Relaxed structures from a DFT study of P on Ge's site at the Lomer edge dislocation in Ge (Fd-3m)

They can include metastable forms and reference structures, such as a clean host or a free molecule. Learned potentials proposed many of the starting structures, and made any amorphous part.

The defect in the dipole's cell (Ge559P, net moment 0.4 μB), relaxed in r2SCAN:
560
Lattice="19.962 -20.1924 -2.0262 19.9653 20.1924 1.9898 0 0 16.0607" pbc="T T T"
Ge 20.053 -18.037 -0.018
Ge 22.157 -16.591 -0.02
Ge 18.178 -16.549 -0.016
Ge 20.493 -12.271 -0.018
Ge 24.506 -12.273 -0.023
Ge 16.591 -12.21 -0.012
Ge 12.641 -12.105 -0.021
Ge 10.643 -10.763 -0.014
Ge 14.653 -10.781 -0.024
Ge 18.564 -10.791 -0.015
Ge 22.505 -10.822 -0.021
Ge 26.574 -10.848 -0.025
Ge 8.648 -6.771 -0.008
Ge 12.645 -6.769 -0.012
Ge 16.523 -6.608 -0.013
Ge 20.401 -6.494 -0.018
Ge 24.433 -6.454 -0.023
Ge 28.558 -6.309 -0.026
Ge 32.657 -6.307 -0.03
Ge 10.646 -5.473 -0.01
Ge 6.783 -5.264 -0.008
Ge 14.511 -5.263 -0.013
Ge 18.363 -5.06 -0.015
Ge 22.343 -5.035 -0.019
Ge 26.403 -4.956 -0.023
Ge 34.812 -4.954 -0.033
Ge 30.607 -4.774 -0.027
Ge 9.402 -1.31 -0.009
Ge 11.896 -1.31 -0.01
Ge 5.637 -0.822 -0.005
Ge 15.66 -0.822 -0.015
Ge 19.686 -0.751 -0.018
Ge 1.606 -0.748 -0.002
Ge 23.717 -0.698 -0.02
Ge 37.496 -0.694 -0.037
Ge 27.816 -0.547 -0.037
Ge 33.393 -0.545 -0.043
Ge 19.687 -19.444 1.99
Ge 22.34 -15.157 1.988
Ge 18.362 -15.131 1.992
Ge 20.4 -13.697 1.99
Ge 24.431 -13.738 1.985
Ge 16.523 -13.583 1.994
Ge 10.645 -9.428 1.997
Ge 14.656 -9.436 1.987
Ge 18.563 -9.398 1.992
Ge 22.506 -9.369 1.987
Ge 26.574 -9.345 1.983
Ge 30.608 -9.335 1.979
Ge 8.631 -8.105 1.997
Ge 12.658 -8.104 1.994
Ge 16.584 -7.988 1.989
Ge 20.495 -7.921 1.99
Ge 24.508 -7.919 1.985
Ge 28.585 -7.825 1.982
Ge 10.648 -4.173 1.998
Ge 6.872 -3.903 1.999
Ge 14.427 -3.902 1.996
Ge 18.179 -3.644 1.992
Ge 22.159 -3.603 1.987
Ge 26.268 -3.489 1.979
Ge 34.946 -3.485 1.971
Ge 30.606 -3.234 1.977
Ge 8.875 -2.598 1.998
Ge 12.421 -2.6 1.997
Ge 5.192 -2.22 2.003
Ge 16.107 -2.219 1.993
Ge 20.055 -2.155 1.991
Ge 24.07 -2.109 1.988
Ge 37.146 -2.109 1.971
Ge 28.239 -1.957 1.979
Ge 32.971 -1.957 1.973
Ge 8.279 1.971 2.001
Ge 13.019 1.97 1.995
Ge 4.11 2.112 2.006
Ge 17.182 2.112 1.989
Ge 21.192 2.154 1.988
Ge 25.136 2.219 1.987
Ge 36.071 2.22 1.978
Ge 28.82 2.6 1.988
Ge 32.389 2.598 1.988
Ge 10.649 3.241 1.998
Ge 6.306 3.496 2.002
Ge 14.987 3.499 1.994
Ge 19.092 3.607 1.99
Ge 23.066 3.645 1.988
Ge 26.816 3.902 1.987
Ge 34.391 3.904 1.982
Ge 30.605 4.155 1.969
Ge 8.624 7.826 2
Ge 12.669 7.827 1.996
Ge 16.747 7.923 1.992
Ge 20.758 7.925 1.987
Ge 24.66 7.983 1.986
Ge 28.61 8.087 1.972
Ge 10.646 9.337 1.998
Ge 14.679 9.348 1.995
Ge 18.747 9.375 1.99
Ge 22.688 9.403 1.985
Ge 26.598 9.411 1.972
Ge 24.737 13.584 1.984
Ge 16.824 13.743 1.993
Ge 20.857 13.702 1.989
Ge 22.897 15.134 1.987
Ge 18.916 15.16 1.99
Ge 20.054 -18.036 3.997
Ge 22.158 -16.59 3.994
Ge 18.177 -16.549 3.998
Ge 20.496 -12.269 3.998
Ge 24.507 -12.272 3.993
Ge 16.59 -12.21 4.001
Ge 12.655 -12.088 4.003
Ge 10.643 -10.765 4.005
Ge 14.661 -10.769 4.002
Ge 18.564 -10.793 3.999
Ge 22.506 -10.82 3.995
Ge 26.575 -10.847 3.991
Ge 8.648 -6.775 4.006
Ge 12.645 -6.774 4.003
Ge 16.517 -6.618 4
Ge 20.401 -6.494 3.997
Ge 24.434 -6.452 3.991
Ge 28.558 -6.307 3.988
Ge 32.656 -6.305 3.984
Ge 10.646 -5.477 4.004
Ge 6.784 -5.266 4.006
Ge 14.51 -5.266 4.002
Ge 18.358 -5.066 3.998
Ge 22.342 -5.035 3.995
Ge 26.405 -4.952 3.989
Ge 34.811 -4.949 3.979
Ge 30.607 -4.771 3.986
Ge 9.403 -1.31 4.005
Ge 11.896 -1.31 4.004
Ge 5.638 -0.823 4.01
Ge 15.659 -0.822 4
Ge 19.685 -0.75 3.997
Ge 1.608 -0.747 4.013
Ge 23.716 -0.697 3.996
Ge 37.497 -0.693 3.979
Ge 27.817 -0.554 3.991
Ge 33.391 -0.552 3.986
Ge 7.868 0.555 4.008
Ge 13.43 0.557 4.002
Ge 3.763 0.694 4.013
Ge 17.532 0.698 3.997
Ge 21.563 0.751 3.996
Ge 25.589 0.824 3.994
Ge 35.621 0.824 3.984
Ge 29.357 1.307 3.992
Ge 31.851 1.308 3.991
Ge 10.648 4.776 4.006
Ge 6.441 4.958 4.01
Ge 14.852 4.959 4.001
Ge 18.909 5.039 3.997
Ge 22.884 5.062 3.994
Ge 26.736 5.267 3.992
Ge 34.476 5.268 3.987
Ge 30.607 5.479 3.978
Ge 8.598 6.309 4.008
Ge 12.696 6.311 4.004
Ge 16.82 6.459 4
Ge 20.848 6.499 3.996
Ge 24.723 6.61 3.992
Ge 28.605 6.768 3.988
Ge 32.607 6.769 3.985
Ge 18.749 10.827 3.998
Ge 22.692 10.797 3.993
Ge 26.599 10.755 3.983
Ge 14.68 10.851 4.003
Ge 24.672 12.205 3.987
Ge 16.747 12.277 4
Ge 20.761 12.275 3.995
Ge 12.668 12.369 4.004
Ge 23.084 16.55 3.995
Ge 19.1 16.594 3.998
Ge 21.206 18.037 3.996
Ge 19.687 -19.445 6.004
Ge 22.34 -15.157 6.003
Ge 18.362 -15.132 6.005
Ge 20.4 -13.697 6.004
Ge 24.431 -13.738 6
Ge 16.523 -13.583 6.008
Ge 10.645 -9.428 6.013
Ge 14.656 -9.435 6.015
Ge 18.564 -9.398 6.007
Ge 22.507 -9.367 6.003
Ge 26.575 -9.344 5.998
Ge 30.608 -9.333 5.995
Ge 8.631 -8.105 6.015
Ge 12.658 -8.104 6.012
Ge 16.585 -7.987 6.012
Ge 20.495 -7.92 6.005
Ge 24.51 -7.915 6.001
Ge 28.585 -7.823 5.997
Ge 10.648 -4.173 6.011
Ge 6.872 -3.903 6.013
Ge 14.426 -3.902 6.009
Ge 18.178 -3.645 6.004
Ge 22.158 -3.604 6.002
Ge 26.264 -3.495 5.999
Ge 34.95 -3.491 5.99
Ge 30.606 -3.238 5.994
Ge 8.875 -2.599 6.012
Ge 12.421 -2.6 6.011
Ge 5.192 -2.22 6.017
Ge 16.106 -2.219 6.007
Ge 20.054 -2.156 6.004
Ge 24.069 -2.11 6.003
Ge 37.147 -2.109 5.986
Ge 28.235 -1.969 5.998
Ge 32.975 -1.97 5.991
Ge 8.279 1.971 6.016
Ge 13.019 1.97 6.01
Ge 4.11 2.112 6.021
Ge 17.181 2.113 6.004
Ge 21.192 2.155 6.003
Ge 25.138 2.22 5.999
Ge 36.069 2.222 5.99
Ge 28.828 2.604 5.995
Ge 32.382 2.603 5.994
Ge 10.649 3.241 6.013
Ge 6.307 3.496 6.017
Ge 14.987 3.499 6.009
Ge 19.092 3.607 6.005
Ge 23.066 3.645 6.002
Ge 26.82 3.901 5.997
Ge 34.387 3.902 5.992
Ge 30.605 4.171 5.994
Ge 8.624 7.827 6.015
Ge 12.669 7.828 6.012
Ge 16.746 7.924 6.008
Ge 20.755 7.926 6.003
Ge 24.66 7.982 5.999
Ge 28.597 8.103 5.996
Ge 10.646 9.338 6.014
Ge 14.679 9.349 6.011
Ge 18.745 9.377 6.006
Ge 22.687 9.402 6
Ge 26.589 9.422 5.998
Ge 24.742 13.575 5.998
Ge 16.823 13.746 6.006
Ge 20.858 13.702 6.003
Ge 22.902 15.128 6.001
Ge 18.916 15.161 6.005
Ge 20.054 -18.038 8.011
Ge 22.157 -16.591 8.009
Ge 18.178 -16.549 8.011
Ge 20.494 -12.27 8.012
Ge 24.506 -12.272 8.008
Ge 16.59 -12.21 8.013
Ge 12.641 -12.105 8.027
Ge 10.642 -10.763 8.023
Ge 14.653 -10.78 8.026
Ge 18.564 -10.791 8.014
Ge 22.505 -10.821 8.01
Ge 26.574 -10.847 8.005
Ge 8.648 -6.771 8.021
Ge 12.645 -6.769 8.017
Ge 16.523 -6.608 8.015
Ge 20.402 -6.493 8.012
Ge 24.435 -6.451 8.01
Ge 28.558 -6.307 8.005
Ge 32.656 -6.304 8.001
Ge 10.646 -5.473 8.02
Ge 6.783 -5.264 8.022
Ge 14.511 -5.263 8.018
Ge 18.363 -5.059 8.014
Ge 22.343 -5.034 8.011
Ge 26.405 -4.951 8.01
Ge 34.81 -4.948 8.001
Ge 30.607 -4.771 8.003
Ge 9.403 -1.311 8.02
Ge 11.896 -1.31 8.019
Ge 5.638 -0.823 8.025
Ge 15.659 -0.822 8.014
Ge 19.684 -0.751 8.011
Ge 1.608 -0.749 8.028
Ge 23.716 -0.697 8.01
Ge 37.497 -0.693 7.994
Ge 27.817 -0.555 8.004
Ge 33.392 -0.553 7.998
Ge 7.868 0.555 8.023
Ge 13.43 0.556 8.017
Ge 3.763 0.694 8.028
Ge 17.532 0.698 8.012
Ge 21.563 0.75 8.009
Ge 25.589 0.824 8.005
Ge 35.621 0.824 7.995
Ge 29.357 1.307 7.998
Ge 31.851 1.308 7.996
Ge 10.648 4.776 8.021
Ge 6.441 4.958 8.025
Ge 14.852 4.959 8.016
Ge 18.909 5.038 8.012
Ge 22.884 5.062 8.008
Ge 26.736 5.267 8.002
Ge 34.476 5.268 7.997
Ge 30.607 5.479 8.01
Ge 8.598 6.309 8.023
Ge 12.696 6.311 8.019
Ge 16.82 6.459 8.015
Ge 20.848 6.499 8.01
Ge 24.723 6.61 8.005
Ge 28.605 6.768 8.004
Ge 32.607 6.769 8
Ge 18.747 10.83 8.014
Ge 22.691 10.797 8.007
Ge 26.598 10.756 8.011
Ge 14.679 10.852 8.018
Ge 24.671 12.206 8.009
Ge 16.744 12.281 8.016
Ge 20.76 12.276 8.01
Ge 12.668 12.371 8.019
Ge 23.085 16.549 8.008
Ge 19.101 16.594 8.013
Ge 21.207 18.036 8.009
Ge 19.684 -19.444 10.019
Ge 22.339 -15.158 10.018
Ge 18.361 -15.134 10.02
Ge 20.4 -13.698 10.02
Ge 24.43 -13.739 10.015
Ge 16.531 -13.576 10.022
Ge 10.645 -9.42 10.027
Ge 14.663 -9.423 10.022
Ge 18.565 -9.397 10.022
Ge 22.507 -9.369 10.017
Ge 26.575 -9.345 10.013
Ge 30.608 -9.334 10.01
Ge 8.629 -8.1 10.029
Ge 12.659 -8.099 10.026
Ge 16.591 -7.979 10.022
Ge 20.496 -7.92 10.02
Ge 24.509 -7.919 10.016
Ge 28.585 -7.825 10.012
Ge 10.648 -4.172 10.027
Ge 6.872 -3.902 10.029
Ge 14.427 -3.901 10.025
Ge 18.18 -3.642 10.021
Ge 22.159 -3.603 10.018
Ge 26.268 -3.489 10.019
Ge 34.946 -3.484 10.011
Ge 30.606 -3.234 10.012
Ge 8.875 -2.597 10.028
Ge 12.422 -2.599 10.027
Ge 5.191 -2.219 10.033
Ge 16.107 -2.218 10.023
Ge 20.056 -2.154 10.02
Ge 24.07 -2.109 10.019
Ge 37.146 -2.108 10.002
Ge 28.239 -1.956 10.017
Ge 32.971 -1.956 10.011
Ge 8.279 1.97 10.031
Ge 13.019 1.97 10.025
Ge 4.11 2.111 10.036
Ge 17.182 2.112 10.019
Ge 21.192 2.154 10.017
Ge 25.136 2.219 10.012
Ge 36.071 2.22 10.002
Ge 28.82 2.6 10.001
Ge 32.39 2.599 10
Ge 10.648 3.241 10.028
Ge 6.307 3.495 10.032
Ge 14.987 3.499 10.024
Ge 19.092 3.607 10.02
Ge 23.066 3.645 10.015
Ge 26.816 3.902 10.006
Ge 34.392 3.904 10.003
Ge 30.605 4.155 10.019
Ge 8.624 7.827 10.03
Ge 12.669 7.828 10.026
Ge 16.746 7.924 10.023
Ge 20.757 7.926 10.017
Ge 24.66 7.983 10.011
Ge 28.61 8.087 10.019
Ge 10.646 9.338 10.028
Ge 14.679 9.349 10.025
Ge 18.746 9.376 10.02
Ge 22.687 9.403 10.015
Ge 26.597 9.411 10.022
Ge 24.736 13.585 10.012
Ge 16.822 13.747 10.026
Ge 20.857 13.703 10.019
Ge 22.897 15.134 10.016
Ge 18.915 15.161 10.021
Ge 20.036 -18.037 12.028
Ge 22.146 -16.591 12.025
Ge 18.155 -16.547 12.028
Ge 20.496 -12.27 12.028
Ge 24.507 -12.272 12.023
Ge 16.593 -12.208 12.031
Ge 12.661 -12.072 12.034
Ge 10.643 -10.756 12.035
Ge 14.671 -10.759 12.032
Ge 18.567 -10.79 12.03
Ge 22.507 -10.821 12.025
Ge 26.575 -10.848 12.021
Ge 8.648 -6.769 12.037
Ge 12.646 -6.768 12.033
Ge 16.523 -6.608 12.031
Ge 20.401 -6.494 12.027
Ge 24.432 -6.454 12.023
Ge 28.558 -6.309 12.02
Ge 32.657 -6.307 12.016
Ge 10.646 -5.473 12.035
Ge 6.782 -5.263 12.037
Ge 14.512 -5.262 12.033
Ge 18.362 -5.06 12.029
Ge 22.343 -5.035 12.026
Ge 26.403 -4.956 12.022
Ge 34.813 -4.954 12.012
Ge 30.607 -4.774 12.016
Ge 9.402 -1.31 12.036
Ge 11.896 -1.309 12.035
Ge 5.637 -0.822 12.041
Ge 15.66 -0.822 12.03
Ge 1.606 -0.747 12.044
Ge 19.687 -0.75 12.028
Ge 23.717 -0.698 12.027
Ge 37.495 -0.694 12.01
Ge 27.817 -0.546 12.033
Ge 33.391 -0.544 12.027
Ge 7.867 0.555 12.039
Ge 13.431 0.557 12.032
Ge 3.761 0.694 12.043
Ge 17.534 0.698 12.027
Ge 21.567 0.751 12.025
Ge 25.59 0.825 12.019
Ge 35.621 0.825 12.009
Ge 29.363 1.322 12.01
Ge 31.846 1.324 12.009
Ge 10.648 4.776 12.036
Ge 6.44 4.957 12.04
Ge 14.852 4.959 12.031
Ge 18.91 5.038 12.027
Ge 22.885 5.06 12.023
Ge 26.725 5.268 12.011
Ge 34.488 5.269 12.007
Ge 30.606 5.458 12.049
Ge 8.598 6.309 12.038
Ge 12.696 6.311 12.034
Ge 16.821 6.459 12.031
Ge 20.848 6.499 12.026
Ge 24.716 6.616 12.02
Ge 28.597 6.759 12.043
Ge 32.615 6.76 12.04
Ge 18.748 10.828 12.028
Ge 22.69 10.798 12.022
Ge 26.591 10.769 12.018
Ge 14.68 10.851 12.033
Ge 24.664 12.214 12.02
Ge 16.746 12.277 12.03
Ge 20.759 12.276 12.025
Ge 12.668 12.369 12.034
Ge 19.1 16.594 12.029
Ge 23.083 16.552 12.025
Ge 21.205 18.038 12.026
Ge 19.684 -19.445 14.036
Ge 22.339 -15.158 14.033
Ge 18.361 -15.133 14.037
Ge 20.4 -13.698 14.034
Ge 24.43 -13.739 14.03
Ge 16.531 -13.576 14.04
Ge 10.645 -9.421 14.043
Ge 14.664 -9.422 14.041
Ge 18.565 -9.397 14.038
Ge 22.507 -9.369 14.033
Ge 26.575 -9.345 14.028
Ge 30.608 -9.335 14.025
Ge 8.629 -8.1 14.044
Ge 12.659 -8.099 14.04
Ge 16.591 -7.979 14.04
Ge 20.496 -7.92 14.036
Ge 24.509 -7.919 14.031
Ge 28.585 -7.825 14.027
Ge 10.648 -4.172 14.043
Ge 6.872 -3.902 14.045
Ge 14.427 -3.901 14.041
Ge 18.179 -3.643 14.037
Ge 22.158 -3.605 14.033
Ge 26.263 -3.497 14.029
Ge 34.951 -3.493 14.02
Ge 30.606 -3.242 14.025
Ge 8.875 -2.597 14.043
Ge 12.422 -2.599 14.042
Ge 5.191 -2.219 14.048
Ge 16.107 -2.218 14.038
Ge 20.056 -2.155 14.035
Ge 24.07 -2.111 14.034
Ge 37.147 -2.111 14.017
Ge 28.236 -1.973 14.028
Ge 32.974 -1.973 14.021
Ge 8.276 1.97 14.047
Ge 13.022 1.97 14.04
Ge 17.19 2.112 14.035
Ge 21.21 2.155 14.033
Ge 25.168 2.217 14.03
Ge 36.04 2.218 14.02
Ge 28.856 2.633 14.026
Ge 32.353 2.633 14.025
Ge 10.648 3.242 14.043
Ge 6.302 3.495 14.048
Ge 14.991 3.499 14.039
Ge 19.103 3.607 14.035
Ge 23.088 3.647 14.032
Ge 26.831 3.928 14.027
Ge 34.376 3.929 14.023
P 30.604 4.162 14.024
Ge 8.624 7.826 14.045
Ge 12.669 7.828 14.042
Ge 16.746 7.924 14.038
Ge 20.755 7.926 14.032
Ge 24.657 7.985 14.029
Ge 28.591 8.119 14.027
Ge 10.646 9.337 14.044
Ge 14.679 9.348 14.041
Ge 18.745 9.376 14.035
Ge 22.685 9.404 14.03
Ge 26.58 9.433 14.028
Ge 24.737 13.584 14.028
Ge 16.824 13.743 14.039
Ge 20.857 13.702 14.034
Ge 22.897 15.134 14.031
Ge 18.916 15.16 14.036
Ge 4.102 2.112 14.052
Ge 13.431 0.556 16.048
Ge 17.534 0.698 16.043
Ge 21.566 0.75 16.042
Ge 25.59 0.825 16.041
Ge 35.621 0.825 16.031
Ge 29.363 1.321 16.041
Ge 31.846 1.322 16.039
Ge 14.853 4.959 16.046
Ge 18.91 5.038 16.042
Ge 22.885 5.06 16.039
Ge 26.725 5.269 16.044
Ge 34.488 5.269 16.039
Ge 30.607 5.456 15.999
Ge 12.696 6.311 16.049
Ge 16.821 6.459 16.045
Ge 20.848 6.498 16.04
Ge 24.716 6.616 16.037
Ge 28.598 6.758 16.01
Ge 32.614 6.76 16.006
Ge 18.748 10.828 16.044
Ge 22.69 10.798 16.039
Ge 26.591 10.769 16.037
Ge 14.68 10.851 16.048
Ge 24.664 12.214 16.037
Ge 16.746 12.277 16.046
Ge 20.759 12.276 16.041
Ge 12.668 12.369 16.049
Ge 19.101 16.593 16.044
Ge 23.084 16.551 16.04
Ge 21.206 18.037 16.041
Ge 7.867 0.555 16.054
Ge 3.761 0.694 16.059
Ge 10.648 4.776 16.051
Ge 6.44 4.957 16.055
Ge 8.598 6.309 16.053
